Relaxed point defects in Ba2HoInTe5 (Cmc21)

Each is one defect in a periodic cell, named by the atoms that it adds and removes. Nearby atoms may have rearranged, and its site needn't be the most stable one. Unless it was free, the lattice is the bulk crystal's, which may come from another functional.

One Te vacancy (Ba12Ho6In6Te29, charge +2), relaxed in r2SCAN+rVV10:
53
Lattice="-6.796 -10.1002 0 6.796 -10.1002 0 0 0 14.176" pbc="T T T"
Ba 0 -17.764 0.017
Te 0.005 -14.277 0.309
Te -2.238 -4.215 0.311
Te 2.25 -4.221 0.308
Te -2.256 -11.092 1.842
Te 2.281 -11.093 1.842
Te 0.014 -1.016 1.802
Ho -2.268 -14.33 2.323
Ho 2.282 -14.328 2.325
Ho 0.009 -4.24 2.328
Te -4.502 -7.181 2.544
Te 4.5 -7.183 2.544
Te 0 -7.207 2.585
In -4.546 -11.2 3.483
In 0.01 -11.211 3.494
In 4.567 -11.203 3.481
Te 0.006 -13.939 4.456
Te -2.251 -3.837 4.475
Te 2.267 -3.835 4.473
Ba 0.001 -17.523 5.101
Ba -2.276 -7.436 5.207
Ba 2.278 -7.437 5.208
Te -4.57 -9.989 5.935
Te 4.581 -9.99 5.933
Te 0.002 -10.017 5.965
Ba -2.327 -12.465 6.881
Ba 2.343 -12.462 6.88
Ba 0.009 -2.443 7.074
Te -2.174 -15.928 7.436
Te 2.178 -15.923 7.431
Te 0.004 -5.902 7.438
Te -2.269 -9.081 8.878
Te 2.275 -9.084 8.883
Te 0.004 -19.445 9.002
Ho 0.004 -16.52 9.373
Ho -2.292 -5.85 9.412
Ho 2.295 -5.847 9.415
Te -4.383 -12.977 9.634
Te 4.406 -12.98 9.632
In 0.001 -8.837 10.533
In -4.458 -9.008 10.629
In 4.462 -9.003 10.632
Te -2.196 -16.335 11.535
Te 2.2 -16.335 11.534
Te 0.002 -6.194 11.578
Ba 0.008 -2.619 12.236
Ba -2.339 -12.735 12.441
Ba 2.353 -12.74 12.439
Te 0.001 -10.241 12.875
Te -4.55 -10.167 13.083
Te 4.551 -10.169 13.083
Ba -2.236 -7.704 14.171
Ba 2.241 -7.708 14.17

One Te vacancy (Ba12Ho6In6Te29, charge -2), relaxed in r2SCAN+rVV10:
53
Lattice="-6.796 -10.1002 0 6.796 -10.1002 0 0 0 14.176" pbc="T T T"
Ba 0.044 -17.781 0.041
Ba 2.3 -7.56 0.008
Ba -2.212 -7.639 0.063
Te 0.099 -14.268 0.384
Te -2.33 -4.092 0.405
Te 2.302 -4.141 0.387
Te -2.041 -11.103 1.931
Te 0.146 -0.952 1.889
Ho -2.189 -14.191 2.424
Ho -0.042 -4.054 2.431
Ho 2.266 -14.33 2.541
Te -4.502 -7.189 2.606
Te 0.074 -7.071 2.571
Te 4.552 -7.122 2.576
In 4.084 -10.434 2.863
In 0.71 -11.387 3.28
In -4.371 -11.173 3.462
Te -2.269 -3.754 4.508
Te 2.29 -3.802 4.534
Te -0.039 -14.093 4.635
Ba 0 -17.602 5.247
Ba -2.182 -7.387 5.199
Ba 2.287 -7.463 5.272
Te 0.03 -10.046 5.806
Te 4.538 -10.026 5.817
Te -4.448 -9.97 5.944
Ba -2.196 -12.445 7.036
Ba 2.302 -12.445 6.998
Ba 0.006 -2.305 7.002
Te -2.243 -15.955 7.466
Te 2.307 -15.991 7.458
Te 0.052 -5.814 7.45
Te -2.164 -9.026 8.944
Te 2.319 -9.043 8.936
Te 0.038 -19.141 8.965
Ho 0.036 -15.926 9.441
Ho -2.228 -5.809 9.44
Ho 2.305 -5.79 9.463
Te 0.025 -12.959 9.683
Te -4.492 -12.932 9.7
Te 4.586 -12.941 9.675
In 4.558 -8.964 10.649
In -4.447 -8.925 10.587
In 0.089 -8.942 10.642
Te -2.213 -16.31 11.614
Te 2.304 -16.295 11.604
Te 0.02 -6.189 11.609
Ba 2.3 -12.729 12.272
Ba -2.22 -12.693 12.41
Ba 0.038 -2.567 12.411
Te -4.47 -10.105 13.044
Te 0.091 -10.133 13.118
Te 4.492 -10.139 13.142

One Te vacancy (Ba12Ho6In6Te29, charge -1, atomic moments summing to 0.6 μB), loosely relaxed in r2SCAN+rVV10:
53
Lattice="-6.796 -10.1002 0 6.796 -10.1002 0 0 0 14.176" pbc="T T T"
Ba 0.034 -17.755 0.039
Ba -2.208 -7.64 0.039
Te 0.123 -14.216 0.378
Te -2.291 -4.1 0.386
Te 2.314 -4.116 0.362
Te -2.131 -11.069 1.903
Te 0 -0.944 1.911
Ho -2.181 -14.217 2.397
Ho 0.019 -4.097 2.394
Ho 2.309 -14.366 2.479
Te -4.486 -7.195 2.598
Te 0.073 -7.097 2.563
Te 4.541 -7.126 2.562
In 0.562 -11.169 3.273
In 4.083 -11.113 3.251
In -4.463 -11.168 3.469
Te -2.23 -3.788 4.537
Te 2.308 -3.79 4.521
Te 0.055 -13.927 4.559
Ba 0.004 -17.543 5.208
Ba -2.181 -7.426 5.207
Ba 2.308 -7.44 5.24
Te -4.477 -9.952 5.938
Te 0.061 -10.018 5.861
Te 4.559 -10.016 5.87
Ba -2.201 -12.428 7.035
Ba 0.034 -2.317 7.038
Ba 2.312 -12.447 7.065
Te 2.31 -15.981 7.431
Te -2.228 -15.936 7.429
Te 0.052 -5.823 7.431
Te 2.309 -9.03 8.945
Te 0.026 -19.143 8.969
Te -2.187 -9.036 8.971
Ho 0.045 -15.921 9.428
Ho -2.225 -5.814 9.429
Ho 2.312 -5.785 9.439
Te 0.028 -12.954 9.672
Te -4.479 -12.928 9.687
Te 4.601 -12.948 9.67
In -4.477 -8.922 10.611
In 4.548 -8.934 10.646
In 0.079 -8.929 10.656
Te -2.211 -16.285 11.6
Te 2.305 -16.289 11.598
Te 0.033 -6.177 11.592
Ba 2.319 -12.711 12.25
Ba -2.212 -12.664 12.373
Ba 0.044 -2.553 12.371
Te -4.479 -10.105 13.07
Te 0.107 -10.128 13.127
Te 4.51 -10.126 13.12
Ba 2.31 -7.54 14.162

One Ba vacancy (Ba11Ho6In6Te30, charge -2), relaxed in r2SCAN+rVV10:
53
Lattice="-6.796 -10.1002 0 6.796 -10.1002 0 0 0 14.176" pbc="T T T"
Ba -0.003 -17.791 0.005
Te 0.004 -14.289 0.29
Te -2.257 -4.184 0.291
Te 2.262 -4.187 0.293
Te -2.259 -11.108 1.869
Te 2.274 -11.107 1.868
Te 0.008 -1.02 1.858
Ho -2.251 -14.38 2.327
Ho 2.262 -14.377 2.326
Ho 0.002 -4.226 2.316
Te -4.552 -7.202 2.503
Te 4.543 -7.207 2.505
Te -0.005 -7.183 2.566
In 0.006 -11.33 3.549
In -4.532 -11.177 3.548
In 4.543 -11.174 3.549
Te -2.263 -3.857 4.449
Te 2.268 -3.856 4.448
Te 0.006 -14.013 4.484
Ba -2.388 -7.463 5.162
Ba 2.381 -7.464 5.162
Te -0.001 -9.973 5.928
Te -4.568 -10.014 5.993
Te 4.566 -10.016 5.995
Ba -2.264 -12.512 7.041
Ba 2.268 -12.511 7.045
Ba 0.002 -2.408 7.041
Te -2.27 -16.004 7.406
Te 2.271 -16.003 7.407
Te 0.001 -5.923 7.386
Te 0 -19.172 8.901
Te -2.266 -9.094 8.943
Te 2.266 -9.094 8.944
Ho 0.001 -15.984 9.336
Ho -2.286 -5.859 9.384
Ho 2.288 -5.86 9.383
Te -4.533 -12.99 9.647
Te 0.004 -13.002 9.647
Te 4.544 -12.989 9.652
In -4.557 -8.958 10.587
In -0.002 -8.957 10.604
In 4.555 -8.958 10.588
Te -2.257 -16.344 11.573
Te 2.256 -16.344 11.574
Te 0 -6.239 11.57
Ba -2.265 -12.743 12.282
Ba 2.271 -12.743 12.282
Ba 0.005 -2.619 12.286
Te -4.525 -10.181 13.033
Te -0.004 -10.195 13.043
Te 4.52 -10.183 13.033
Ba -2.268 -7.676 14.163
Ba 2.263 -7.677 14.164

One Ho vacancy (Ba12Ho5In6Te30, charge -3), loosely relaxed in r2SCAN+rVV10:
53
Lattice="-6.796 -10.1002 0 6.796 -10.1002 0 0 0 14.176" pbc="T T T"
Te 0.005 -14.307 0.349
Te -2.266 -4.174 0.356
Te 2.274 -4.174 0.357
Te -2.253 -11.116 1.801
Te 2.274 -11.118 1.798
Te 0.012 -1.006 1.75
Ho -2.261 -14.361 2.349
Ho 2.271 -14.364 2.35
Ho 0.007 -4.234 2.332
Te -4.56 -7.207 2.588
Te -0.003 -7.189 2.552
Te 4.554 -7.205 2.587
In -4.547 -11.217 3.447
In 4.564 -11.218 3.444
In 0.009 -11.2 3.476
Te 0.005 -13.924 4.487
Te -2.246 -3.821 4.469
Te 2.256 -3.821 4.47
Ba -2.272 -7.423 5.267
Ba 2.267 -7.421 5.265
Ba 0 -17.438 5.497
Te -4.523 -10.029 5.894
Te 0.002 -10.033 5.94
Te 4.53 -10.027 5.891
Ba -2.287 -12.562 7.08
Ba 2.297 -12.556 7.079
Ba 0.006 -2.375 7.132
Te -2.385 -15.979 7.443
Te 0.003 -5.826 7.402
Te 2.383 -15.98 7.455
Te 0.003 -19.304 8.866
Te -2.281 -9.009 8.904
Te 2.287 -9.013 8.909
Ho -2.22 -5.871 9.49
Ho 2.227 -5.872 9.49
Te 0.006 -12.843 9.646
Te -4.499 -12.975 9.661
Te 4.512 -12.974 9.659
In 0 -10.057 10.211
In -4.607 -8.763 10.529
In 4.609 -8.768 10.534
Te 0.003 -6.209 11.591
Te -2.358 -16.313 11.689
Te 2.362 -16.308 11.688
Ba 0.006 -2.686 12.245
Ba -2.266 -12.776 12.304
Ba 2.278 -12.773 12.303
Te -4.532 -10.177 12.926
Te 4.531 -10.177 12.932
Te 0 -10.171 12.98
Ba -0.003 -17.779 14.086
Ba -2.257 -7.681 14.063
Ba 2.258 -7.678 14.065

One Ho vacancy (Ba12Ho5In6Te30, charge -2, atomic moments summing to 0.6 μB), relaxed in r2SCAN+rVV10:
53
Lattice="-6.796 -10.1002 0 6.796 -10.1002 0 0 0 14.176" pbc="T T T"
Te 0 -14.295 0.348
Te -2.268 -4.172 0.358
Te 2.27 -4.172 0.359
Te -2.253 -11.131 1.808
Te 2.269 -11.133 1.802
Te 0.002 -1.034 1.766
Ho -2.264 -14.365 2.348
Ho 2.265 -14.368 2.345
Ho 0.004 -4.245 2.336
Te -0.003 -7.201 2.541
Te -4.56 -7.213 2.582
Te 4.557 -7.211 2.586
In -4.547 -11.225 3.452
In 0.007 -11.204 3.483
In 4.549 -11.23 3.455
Te 0.002 -13.94 4.493
Te -2.272 -3.85 4.492
Te 2.252 -3.839 4.481
Ba -2.264 -7.453 5.23
Ba 2.266 -7.433 5.238
Ba -0.013 -17.459 5.414
Te -4.527 -10.029 5.897
Te -0.004 -10.029 5.944
Te 4.529 -10.028 5.894
Ba -2.293 -12.558 7.079
Ba 2.286 -12.506 7.089
Ba 0.006 -2.372 7.129
Te -2.369 -16.017 7.443
Te 0.001 -5.841 7.39
Te 2.385 -15.992 7.454
Te 0.019 -19.261 8.868
Te -2.276 -8.997 8.908
Te 2.305 -9.004 8.902
Ho -2.181 -5.867 9.519
Ho 2.227 -5.871 9.496
Te 0.003 -12.822 9.644
Te -4.508 -12.97 9.658
Te 4.513 -12.968 9.657
In 0.011 -10.037 10.211
In 4.612 -8.755 10.546
In -4.591 -8.783 10.553
Te 2.355 -16.295 11.628
Te 0.022 -6.206 11.59
Te -2.357 -16.295 11.672
Ba -2.27 -12.764 12.309
Ba 2.277 -12.756 12.315
Ba 0.005 -2.69 12.253
Te 4.541 -10.173 12.936
Te -4.54 -10.172 12.954
Te -0.002 -10.141 12.977
Ba -0.007 -17.77 14.107
Ba -2.267 -7.663 14.065
Ba 2.27 -7.671 14.075

One In vacancy (Ba12Ho6In5Te30, charge -3), relaxed in r2SCAN+rVV10:
53
Lattice="-6.796 -10.1002 0 6.796 -10.1002 0 0 0 14.176" pbc="T T T"
Ba -0.003 -17.787 0.017
Ba -2.276 -7.771 0.06
Ba 2.268 -7.777 0.061
Te 0.002 -14.314 0.294
Te -2.269 -4.262 0.312
Te 2.266 -4.27 0.309
Te 0.006 -1.007 1.798
Te -2.167 -11.112 1.949
Te 2.177 -11.102 1.971
Ho 0.002 -4.209 2.302
Ho -2.184 -14.171 2.409
Ho 2.186 -14.164 2.41
Te -0.005 -7.162 2.566
Te -4.526 -7.124 2.559
Te 4.52 -7.131 2.557
In -4.47 -11.242 3.395
In 4.486 -11.238 3.404
Te 0.001 -13.991 4.519
Te -2.231 -3.857 4.478
Te 2.235 -3.858 4.477
Ba -0.002 -17.471 5.154
Ba -2.223 -7.595 5.188
Ba 2.22 -7.596 5.186
Te -4.598 -10.039 5.876
Te 4.599 -10.037 5.885
Te 0.003 -10.042 6.027
Ba -2.211 -12.473 6.954
Ba 2.214 -12.476 6.952
Ba 0.004 -2.403 7.07
Te -2.29 -16.002 7.409
Te 2.289 -16.004 7.409
Te 0.001 -5.866 7.4
Te -2.266 -9.126 8.84
Te 2.266 -9.126 8.842
Te 0.001 -19.151 8.907
Ho -0.001 -15.965 9.416
Ho -2.266 -5.889 9.407
Ho 2.267 -5.889 9.409
Te -4.509 -13.024 9.65
Te 4.519 -13.024 9.648
Te 0.004 -13.013 9.672
In -0.002 -9.024 10.505
In -4.507 -8.933 10.549
In 4.506 -8.937 10.548
Te -2.263 -16.327 11.585
Te 2.266 -16.323 11.586
Te 0 -6.316 11.556
Ba 0.001 -2.67 12.311
Ba -2.286 -12.731 12.37
Ba 2.286 -12.731 12.366
Te -4.558 -10.166 12.992
Te -0.006 -10.19 12.986
Te 4.546 -10.169 12.992

One In vacancy (Ba12Ho6In5Te30, charge -2, atomic moments summing to 0.6 μB), loosely relaxed in r2SCAN+rVV10:
53
Lattice="-6.796 -10.1002 0 6.796 -10.1002 0 0 0 14.176" pbc="T T T"
Ba -0.004 -17.787 0.041
Ba -2.278 -7.782 0.086
Ba 2.27 -7.78 0.083
Te 0.001 -14.314 0.296
Te -2.268 -4.276 0.319
Te 2.271 -4.276 0.317
Te 0.007 -1.021 1.783
Te -2.176 -11.098 1.939
Te 2.194 -11.098 1.94
Ho 0.003 -4.221 2.313
Ho -2.204 -14.155 2.395
Ho 2.205 -14.152 2.397
Te -0.006 -7.182 2.585
Te -4.55 -7.104 2.569
Te 4.539 -7.106 2.566
In -4.476 -11.238 3.391
In 4.49 -11.237 3.394
Te 0.001 -13.876 4.543
Te -2.232 -3.855 4.482
Te 2.239 -3.854 4.482
Ba -2.271 -7.537 5.147
Ba 2.268 -7.536 5.144
Ba -0.002 -17.456 5.161
Te 0.004 -10.109 5.927
Te -4.574 -10.032 5.872
Te 4.576 -10.031 5.873
Ba -2.267 -12.523 7.001
Ba 2.275 -12.526 6.996
Ba 0.002 -2.41 7.046
Te -2.292 -16.012 7.411
Te 2.291 -16.015 7.412
Te 0 -5.928 7.376
Te -0.001 -19.152 8.847
Te -2.27 -9.094 8.884
Te 2.264 -9.097 8.88
Ho -0.002 -15.956 9.405
Ho -2.253 -5.866 9.41
Ho 2.255 -5.868 9.41
Te -4.531 -13.015 9.66
Te 0.007 -13.002 9.664
Te 4.541 -13.012 9.66
In -4.556 -8.968 10.549
In 4.55 -8.974 10.546
In -0.002 -9.014 10.554
Te -2.272 -16.363 11.556
Te 2.269 -16.362 11.557
Te -0.001 -6.3 11.561
Ba 0.002 -2.681 12.331
Ba -2.282 -12.737 12.369
Ba 2.286 -12.737 12.371
Te -4.555 -10.177 12.991
Te -0.005 -10.197 13.014
Te 4.544 -10.176 12.991

One interstitial Ba atom (Ba13Ho6In6Te30, charge +2), loosely relaxed in r2SCAN+rVV10:
55
Lattice="-6.796 -10.1002 0 6.796 -10.1002 0 0 0 14.176" pbc="T T T"
Te -0.033 -14.128 0.3
Te -2.233 -4.006 0.299
Te 2.281 -3.93 0.354
Ba -4.418 -10.561 0.84
Te 2.275 -11.106 1.893
Ho 2.269 -14.395 2.241
Te -4.521 -7.325 2.317
Ho -2.203 -14.323 2.389
Te -0.039 -7.162 2.428
Te 4.554 -7.175 2.443
Ho -0.042 -4.211 2.372
Te -0.147 -0.965 2.555
Te -2.054 -11.125 2.7
In 4.21 -11.444 3.836
In 0.412 -11.457 3.903
In -4.557 -11.476 4.141
Te 0.129 -14.209 4.525
Te -2.356 -4.085 4.511
Te 2.257 -4.096 4.538
Ba -0.019 -17.805 5.061
Ba -2.248 -7.71 5.063
Ba 2.254 -7.6 5.054
Te 0.113 -10.08 6.208
Te 4.424 -10.084 6.157
Te -4.544 -10.013 6.369
Ba -2.221 -12.614 7.032
Ba 2.278 -12.696 7.145
Ba -0.05 -2.511 7.062
Te -2.284 -16.091 7.243
Te 0.01 -5.991 7.253
Te 2.267 -16.251 7.393
Te -0.239 -19.183 8.818
Te -2.034 -9.094 8.841
Te 2.265 -9.255 9.166
Ho 2.269 -5.989 9.249
Ho -0.118 -16.005 9.3
Ho -2.159 -5.907 9.303
Te -4.531 -13.146 9.493
Te 0.002 -13.054 9.587
Te 4.528 -13.058 9.611
In -4.536 -8.42 9.85
In -0.009 -8.987 10.771
In 4.536 -8.976 10.76
Te 2.251 -16.144 11.442
Te -2.333 -16.277 11.496
Te 0.068 -6.182 11.485
Ba -2.269 -12.75 12.032
Te -4.598 -10.003 12.066
Ba -0.006 -2.655 12.063
Ba 2.248 -12.58 12.21
Te -0.179 -10.168 13.241
Te 4.639 -10.171 13.224
Ba -2.229 -7.371 13.839
Ba -0.051 -17.527 13.865
Ba 2.257 -7.606 14.088

One interstitial Ba atom (Ba13Ho6In6Te30, charge +1, atomic moments summing to 0.6 μB), loosely relaxed in r2SCAN+rVV10:
55
Lattice="-6.796 -10.1002 0 6.796 -10.1002 0 0 0 14.176" pbc="T T T"
Te -0.042 -14.155 0.289
Te -2.232 -4.041 0.277
Te 2.287 -3.93 0.359
Ba -4.407 -10.603 0.921
Te 2.269 -11.105 1.837
Ho 2.27 -14.39 2.227
Te -4.518 -7.322 2.316
Ho -2.201 -14.253 2.43
Te -0.037 -7.121 2.432
Ho -0.049 -4.153 2.394
Te 4.555 -7.12 2.455
Te -0.28 -0.936 2.517
Te -1.975 -11.086 2.781
In 4.149 -11.449 3.801
In 0.475 -11.463 3.875
In -4.604 -11.368 4.083
Te 0.154 -14.216 4.526
Te -2.375 -4.089 4.509
Te 2.241 -4.044 4.545
Ba -0.016 -17.853 5.044
Ba -2.239 -7.773 5.049
Ba 2.26 -7.558 5.042
Te 4.404 -10.097 6.135
Te 0.172 -10.091 6.2
Te -4.541 -10.028 6.429
Ba -2.212 -12.606 6.982
Ba -0.055 -2.514 7.038
Ba 2.287 -12.703 7.142
Te -2.277 -16.09 7.245
Te 0.003 -5.999 7.258
Te 2.268 -16.253 7.39
Te -0.274 -19.207 8.828
Te -2.019 -9.123 8.833
Te 2.264 -9.245 9.147
Ho -0.109 -16.024 9.303
Ho 2.269 -5.987 9.252
Ho -2.168 -5.93 9.307
Te -4.526 -13.141 9.488
Te 0 -13.066 9.583
Te 4.532 -13.076 9.616
In -4.544 -8.493 9.823
In 0.002 -8.985 10.761
In 4.512 -8.971 10.765
Te 2.253 -16.186 11.427
Te -2.332 -16.271 11.502
Te 0.073 -6.179 11.492
Ba -2.27 -12.745 12.038
Te -4.574 -9.978 12.128
Ba 0.004 -2.64 12.073
Ba 2.251 -12.614 12.218
Te -0.152 -10.174 13.227
Te 4.625 -10.172 13.221
Ba -0.059 -17.546 13.89
Ba -2.222 -7.397 13.853
Ba 2.266 -7.579 14.125

One interstitial Ho atom (Ba12Ho7In6Te30, charge +3), loosely relaxed in r2SCAN+rVV10:
55
Lattice="-6.796 -10.1002 0 6.796 -10.1002 0 0 0 14.176" pbc="T T T"
Te 2.268 -4.229 0.223
Te -0.022 -14.228 0.28
Te -2.235 -4.129 0.275
Ho -4.52 -11.559 0.822
Te 2.269 -11.121 1.78
Ho 2.274 -14.395 2.246
Te -2.175 -10.793 2.199
Te -0.069 -0.689 2.199
Ho -2.141 -14.386 2.365
Ho -0.116 -4.276 2.364
Te -4.535 -7.251 2.501
Te 0.022 -7.17 2.516
Te 4.504 -7.179 2.519
In 0.25 -11.316 3.671
In 4.29 -11.306 3.666
In -4.528 -11.061 3.942
Te 2.272 -3.776 4.36
Te 0.053 -14.023 4.47
Te -2.306 -3.913 4.476
Ba -0.015 -17.611 5.174
Ba -2.257 -7.507 5.173
Ba 2.26 -7.44 5.182
Te 0.04 -10.018 6.021
Te 4.491 -10.016 6.019
Te -4.531 -9.921 6.322
Ba -2.24 -12.556 7.048
Ba -0.021 -2.457 7.049
Ba 2.27 -12.582 7.066
Te 2.266 -16.091 7.416
Te -2.278 -16.018 7.353
Te 0.013 -5.92 7.356
Te -0.128 -19.243 8.906
Te -2.135 -9.139 8.904
Te 2.267 -9.173 9.022
Ho -0.051 -16.011 9.368
Ho -2.216 -5.91 9.369
Ho 2.267 -5.941 9.375
Te -4.528 -13.072 9.551
Te 0.048 -13.051 9.561
Te 4.494 -13.05 9.564
In -4.53 -8.699 10.208
In 0.026 -8.998 10.691
In 4.503 -8.998 10.692
Te -2.28 -16.363 11.578
Te 2.265 -16.329 11.562
Te 0.016 -6.263 11.575
Ba -2.18 -12.832 12.007
Ba -0.078 -2.73 12.009
Ba 2.268 -12.697 12.206
Te -4.533 -10.127 12.628
Te -0.092 -10.259 13.111
Te 4.616 -10.259 13.113
Ba -0.023 -17.725 14.087
Ba 2.264 -7.799 14.105
Ba -2.248 -7.623 14.089

One interstitial Ho atom (Ba12Ho7In6Te30, charge +2, atomic moments summing to 0.7 μB), loosely relaxed in r2SCAN+rVV10:
55
Lattice="-6.796 -10.1002 0 6.796 -10.1002 0 0 0 14.176" pbc="T T T"
Te 2.265 -4.398 0.152
Te 0.034 -14.347 0.261
Te -2.293 -4.249 0.258
Ho -4.529 -11.877 1.252
Te 2.27 -11.184 1.817
Te -1.905 -10.902 1.875
Te -0.344 -0.783 1.895
Ho -2.104 -14.438 2.342
Ho 2.272 -14.366 2.284
Ho -0.154 -4.337 2.34
Te -4.533 -7.291 2.583
Te -0.011 -7.229 2.565
Te 4.534 -7.227 2.563
In 0.187 -11.301 3.639
In 4.349 -11.297 3.641
In -4.529 -10.203 3.62
Te 2.266 -3.443 4.052
Te 0.042 -14.018 4.488
Te -2.3 -3.915 4.491
Ba 2.264 -7.355 5.184
Ba -0.041 -17.548 5.297
Ba -2.229 -7.445 5.3
Te 0.049 -10.004 5.999
Te 4.483 -10.002 6.002
Te -4.529 -9.903 6.285
Ba -2.261 -12.511 7.007
Ba 0.006 -2.411 7.004
Ba 2.268 -12.542 7.097
Te -2.288 -15.96 7.393
Te 2.265 -16.009 7.446
Te 0.024 -5.863 7.395
Te -0.063 -19.239 8.927
Te -2.201 -9.136 8.922
Te 2.27 -9.082 8.884
Ho -0.026 -16.009 9.41
Ho -2.239 -5.906 9.411
Ho 2.267 -5.888 9.424
Te -4.523 -13.009 9.577
Te 0.015 -13.047 9.587
Te 4.527 -13.046 9.583
In -4.529 -8.927 10.443
In 0.057 -8.986 10.583
In 4.473 -8.99 10.592
Te -2.273 -16.384 11.585
Te 2.267 -16.423 11.585
Te 0.011 -6.282 11.585
Ba -2.198 -12.831 12.11
Ba -0.058 -2.731 12.103
Ba 2.27 -12.762 12.204
Te -4.537 -10.249 12.935
Te -0.019 -10.254 12.984
Te 4.549 -10.259 12.994
Ba -0.043 -17.828 14.106
Ba -2.223 -7.729 14.111
Ba 2.265 -7.872 14.159

One interstitial In atom (Ba12Ho6In7Te30, charge +3), relaxed in r2SCAN+rVV10:
55
Lattice="-6.796 -10.1002 0 6.796 -10.1002 0 0 0 14.176" pbc="T T T"
Te -0.043 -14.173 0.343
Te -2.262 -4.206 0.356
Te 2.315 -4.064 0.353
Te 2.235 -11.221 1.799
Te 0.045 -1.119 1.802
Te -2.256 -11.004 1.932
Ho 2.332 -14.389 2.402
Te 4.527 -7.094 2.369
Ho -0.06 -4.285 2.406
Ho -2.258 -14.001 2.647
Te -4.553 -7.229 2.57
Te 0.013 -7.225 2.566
In 4.534 -11.315 3.435
In -4.559 -11.146 3.565
In 0.041 -11.148 3.563
Te -2.264 -3.891 4.51
Te 0.056 -13.921 4.554
Te 2.225 -3.824 4.555
Ba 0.017 -17.502 5.234
Ba -2.27 -7.523 5.195
Ba 2.241 -7.401 5.229
Te 4.528 -9.938 5.787
Te -4.563 -9.987 6.012
Te 0.03 -9.987 6.009
Ba -2.261 -12.497 7.111
Ba 2.318 -12.438 7.063
Ba -0.05 -2.336 7.063
Te 2.318 -15.972 7.371
Te -0.057 -5.872 7.372
Te -2.267 -16.015 7.521
Te 0.01 -19.16 8.909
Te -2.267 -9.064 8.902
Te 2.252 -9.057 8.914
Ho 0.145 -15.945 9.37
Ho -2.27 -5.866 9.435
Ho 2.117 -5.841 9.37
Te -4.604 -12.992 9.586
Te 0.082 -12.998 9.589
Te 4.537 -12.975 9.65
In 4.529 -9.255 10.518
In -4.519 -8.997 10.569
In -0.018 -8.997 10.571
Te -2.27 -16.42 11.415
Te 2.257 -16.37 11.603
Te 0.005 -6.269 11.601
Ba -2.262 -12.704 12.009
Ba 2.29 -12.769 12.244
Ba -0.016 -2.666 12.245
Te -4.434 -10.29 12.977
Te -0.098 -10.292 12.979
Te 4.529 -10.206 13.066
Ba 0.231 -18.099 14.134
In -2.267 -15.756 14.106
Ba 2.033 -8 14.136
Ba -2.273 -7.695 14.149

One interstitial In atom (Ba12Ho6In7Te30, charge +1), loosely relaxed in r2SCAN+rVV10:
55
Lattice="-6.796 -10.1002 0 6.796 -10.1002 0 0 0 14.176" pbc="T T T"
Te 2.266 -4.356 0.228
Te -0.01 -14.274 0.294
Te -2.249 -4.165 0.297
In -4.535 -11.677 0.765
Te 2.256 -11.126 1.822
Te -2.071 -10.962 2.157
Te -0.19 -0.856 2.158
Ho 2.267 -14.372 2.303
Ho -2.176 -14.318 2.375
Ho -0.084 -4.214 2.379
Te -4.531 -7.241 2.53
Te 0.016 -7.156 2.54
Te 4.517 -7.158 2.539
In 0.236 -11.272 3.667
In 4.289 -11.264 3.657
In -4.523 -11.106 3.696
Te 2.271 -3.797 4.414
Te 0.051 -14.018 4.507
Te -2.312 -3.912 4.506
Ba -0.021 -17.614 5.177
Ba -2.243 -7.51 5.178
Ba 2.266 -7.435 5.184
Te -4.525 -9.965 6.135
Te 0.075 -10.014 6.058
Te 4.471 -10.014 6.052
Ba -2.245 -12.521 7.037
Ba -0.007 -2.42 7.035
Ba 2.273 -12.563 7.084
Te 2.266 -16.057 7.402
Te -2.28 -15.991 7.366
Te 0.017 -5.892 7.367
Te -0.121 -19.182 8.828
Te -2.149 -9.074 8.827
Te 2.264 -9.137 8.997
Ho -0.027 -15.984 9.379
Ho -2.237 -5.884 9.379
Ho 2.269 -5.915 9.39
Te -4.524 -13.043 9.577
Te 0.017 -13.022 9.605
Te 4.526 -13.022 9.605
In -4.534 -8.77 10.217
In 0 -8.974 10.634
In 4.525 -8.979 10.636
Te 2.265 -16.324 11.538
Te -2.264 -16.36 11.571
Te 0.002 -6.255 11.57
Ba -2.232 -12.804 12.123
Ba -0.02 -2.698 12.117
Ba 2.27 -12.726 12.245
Te -4.521 -10.074 12.65
Te -0.073 -10.24 13.053
Te 4.604 -10.243 13.057
Ba -0.006 -17.775 14.139
Ba 2.266 -7.848 14.15
Ba -2.256 -7.664 14.139

One interstitial In atom (Ba12Ho6In7Te30, charge +2, atomic moments summing to 0.6 μB), relaxed in r2SCAN+rVV10:
55
Lattice="-6.796 -10.1002 0 6.796 -10.1002 0 0 0 14.176" pbc="T T T"
Ba 0.191 -18.127 0.115
Ba 2.07 -8.019 0.116
Te -0.051 -14.243 0.341
Te -2.262 -4.194 0.338
Te 2.32 -4.14 0.344
Te 2.243 -11.223 1.816
Te 0.032 -1.124 1.818
Te -2.259 -11.056 1.897
Ho 2.319 -14.386 2.386
Ho -0.046 -4.282 2.39
Ho -2.264 -14.115 2.625
Te -4.501 -7.228 2.603
Te -0.042 -7.224 2.602
Te 4.528 -7.109 2.608
In 4.532 -11.278 3.471
In -4.54 -11.173 3.548
In 0.018 -11.176 3.547
Te 0.063 -13.924 4.546
Te -2.264 -3.874 4.5
Te 2.21 -3.823 4.551
Ba 0.02 -17.524 5.243
Ba -2.269 -7.524 5.232
Ba 2.237 -7.424 5.242
Te 4.529 -9.962 5.855
Te -4.556 -10.006 5.995
Te 0.025 -10.005 5.992
Ba -2.261 -12.484 7.1
Ba 2.318 -12.448 7.07
Ba -0.049 -2.348 7.07
Te -2.266 -15.972 7.384
Te 2.337 -15.96 7.351
Te -0.072 -5.86 7.351
Te 0.002 -19.168 8.896
Te -2.265 -9.071 8.917
Te 2.263 -9.061 8.896
Ho 0.124 -15.921 9.303
Ho 2.138 -5.819 9.304
Ho -2.267 -5.871 9.444
Te -4.588 -12.971 9.589
Te 0.07 -12.974 9.59
Te 4.536 -13.001 9.659
In 4.53 -9.032 10.545
In -4.539 -8.969 10.566
In 0.007 -8.97 10.568
Te -2.267 -16.257 11.194
Te 2.224 -16.361 11.585
Te 0.038 -6.262 11.586
Ba -2.262 -12.714 12.068
Ba 2.283 -12.756 12.246
Ba -0.01 -2.657 12.245
Te -4.45 -10.27 12.974
Te -0.082 -10.269 12.978
Te 4.529 -10.169 13.021
In -2.263 -15.942 14.038
Ba -2.269 -7.683 14.131
